Relaxed structures: Zn0.0625Cd0.9375Se/MgSe on GaSb(001)

Each layer is strained to the substrate's lattice, and an alloy is one quasirandom cell.

A superlattice of the two layers (Cd22Mg24Se48Zn2), relaxed in r2SCAN:
96
Lattice="8.6394 0 0 0 8.6394 0 0 0 35.1301" pbc="T T T"
Zn 0 0 0.733
Cd 4.32 0 0.735
Cd 0 4.32 0.709
Cd 4.32 4.32 0.714
Se 2.048 0 2.145
Se 6.592 0 2.145
Se 2.16 4.32 2.238
Se 6.479 4.32 2.238
Cd 2.142 2.133 3.731
Cd 6.498 2.133 3.731
Cd 2.142 6.506 3.731
Cd 6.498 6.506 3.731
Se 0 2.161 5.289
Se 4.32 2.155 5.255
Se 0 6.478 5.289
Se 4.32 6.485 5.255
Cd 0 0 6.814
Cd 4.32 0 6.8
Cd 0 4.32 6.825
Cd 4.32 4.32 6.813
Se 2.162 0 8.337
Se 6.477 0 8.337
Se 2.155 4.32 8.371
Se 6.485 4.32 8.371
Cd 2.132 2.142 9.894
Cd 6.507 2.142 9.894
Cd 2.133 6.498 9.894
Cd 6.507 6.498 9.894
Se 4.32 2.16 11.387
Se 4.32 6.48 11.387
Se 0 2.047 11.483
Se 0 6.593 11.483
Zn 0 0 12.893
Cd 4.32 0 12.914
Cd 0 4.32 12.888
Cd 4.32 4.32 12.909
Se 2.041 0 14.31
Se 6.599 0 14.31
Se 2.155 4.32 14.425
Se 6.485 4.32 14.425
Cd 2.134 2.125 15.908
Cd 6.505 2.125 15.907
Cd 2.134 6.515 15.907
Cd 6.505 6.515 15.907
Se 4.32 2.137 17.426
Se 4.32 6.502 17.426
Se 0 2.151 17.484
Se 0 6.488 17.484
Mg 4.32 4.32 18.812
Mg 0 0 18.885
Mg 4.32 0 18.858
Mg 0 4.32 18.865
Se 2.168 0 20.28
Se 6.472 0 20.28
Se 2.174 4.32 20.256
Se 6.465 4.32 20.256
Mg 2.164 2.166 21.68
Mg 6.475 2.166 21.68
Mg 2.164 6.474 21.68
Mg 6.475 6.474 21.68
Se 0 2.161 23.09
Se 4.32 2.161 23.097
Se 0 6.478 23.09
Se 4.32 6.479 23.097
Mg 0 0 24.506
Mg 4.32 0 24.506
Mg 0 4.32 24.504
Mg 4.32 4.32 24.505
Se 2.162 0 25.922
Se 6.477 0 25.923
Se 2.161 4.32 25.914
Se 6.478 4.32 25.914
Mg 2.167 2.165 27.33
Mg 6.473 2.165 27.33
Mg 2.167 6.475 27.33
Mg 6.473 6.475 27.33
Se 0 2.167 28.729
Se 0 6.472 28.729
Se 4.32 2.176 28.757
Se 4.32 6.463 28.757
Mg 0 0 30.124
Mg 4.32 0 30.145
Mg 0 4.32 30.149
Mg 4.32 4.32 30.204
Se 2.151 0 31.537
Se 6.488 0 31.537
Se 2.132 4.32 31.6
Se 6.507 4.32 31.6
Mg 2.13 2.133 32.98
Mg 6.509 2.133 32.98
Mg 2.13 6.506 32.98
Mg 6.509 6.506 32.98
Se 4.32 2.154 34.32
Se 4.32 6.486 34.32
Se 0 2.041 34.438
Se 0 6.598 34.438
